Relaxed structures: Fm-3m ThO2(110) on Pm-3m BaSnO3(110)

1 cell of ThO2(110) on 1 of BaSnO3(110), with [1-10] along [001]; the film is strained by +4.3% and +4.3% in the plane and −4.0% along its normal. The learned potential PET-MAD placed the film on the substrate, for up to three pairs of terminations. DFT then relaxed up to 6 Å on each side of the interface, with the rest of the substrate held and the rest of the film rigid, and the same atoms of each slab alone.

The interface (7 Ba, 41 O, 7 Sn and 10 Th atoms), relaxed in r2SCAN+rVV10:
65
Lattice="4.1233 0 0 0 5.8312 0 0 0 53.76" pbc="T T F"
O 2.063 4.471 7.365
Ba 0.001 5.684 8.374
O 0.001 2.621 8.518
Sn 2.063 2.974 8.615
O 2.062 1.304 9.813
O 2.058 4.23 10.186
O 4.123 0.017 11.445
Sn 2.061 5.826 11.449
Ba 4.121 2.889 11.495
O 2.062 1.458 12.918
O 2.062 4.373 12.918
Ba 0 0 14.375
O 0 2.916 14.375
Sn 2.062 2.916 14.375
O 2.062 1.458 15.833
O 2.062 4.373 15.833
O 0 0 17.291
Sn 2.062 0 17.291
Ba 0 2.916 17.291
O 2.062 1.458 18.749
O 2.062 4.373 18.749
Ba 0 0 20.207
O 0 2.916 20.207
Sn 2.062 2.916 20.207
O 2.062 1.458 21.664
O 2.062 4.373 21.664
Ba 0 2.908 22.996
O 0 0.04 23.058
Sn 2.062 5.809 23.178
O 2.062 4.106 24.287
O 2.061 1.039 24.983
Sn 2.062 2.874 25.793
O 0 2.706 25.955
Ba 4.123 5.76 26.903
O 2.061 4.15 27.305
O 0.002 1.734 29.222
O 4.122 4.556 29.405
Th 2.058 3.253 29.454
Th 4.122 0.318 31.135
O 2.062 1.765 31.227
O 2.06 4.715 31.225
O 0 1.798 33.127
O 4.121 4.682 33.125
Th 2.061 3.235 33.158
Th 4.122 0.321 35.03
O 2.062 1.758 35.033
O 2.059 4.715 35.029
O 4.121 1.8 36.925
Th 2.06 3.236 36.926
O 0 4.673 36.929
Th 4.122 0.321 38.823
O 2.062 1.758 38.826
O 2.059 4.715 38.822
O 4.121 1.8 40.718
Th 2.06 3.236 40.719
O 0 4.673 40.722
Th 0.003 0.32 42.564
O 2.061 1.751 42.6
O 2.062 4.714 42.598
O 0 1.771 44.514
O 0.003 4.692 44.513
Th 2.063 3.231 44.676
Th 0.01 0.313 46.217
O 2.064 1.635 46.327
O 2.064 4.811 46.331

The strained slab of Fm-3m ThO2(110) alone (20 O and 10 Th atoms), relaxed in r2SCAN+rVV10:
30
Lattice="4.1233 0 0 0 5.8312 0 0 0 30.24" pbc="T T F"
O 4.114 2.766 6.64
O 4.114 5.426 6.641
Th 2.06 4.096 6.744
Th 4.116 1.181 8.34
O 2.055 2.645 8.457
O 2.054 5.55 8.456
O 4.117 2.656 10.371
Th 2.054 4.098 10.416
O 4.115 5.54 10.369
Th 4.116 1.184 12.275
O 2.056 2.621 12.278
O 2.053 5.578 12.274
O 4.115 2.663 14.17
Th 2.054 4.099 14.171
O 4.117 5.536 14.174
Th 4.116 1.184 16.067
O 2.056 2.621 16.07
O 2.053 5.578 16.067
O 4.115 2.663 17.963
Th 2.054 4.099 17.964
O 4.117 5.536 17.967
Th 4.12 1.183 19.809
O 2.055 2.614 19.845
O 2.055 5.577 19.843
O 4.117 2.634 21.759
O 4.12 5.555 21.758
Th 2.057 4.094 21.921
Th 0.004 1.176 23.462
O 2.058 2.498 23.572
O 2.058 5.674 23.576
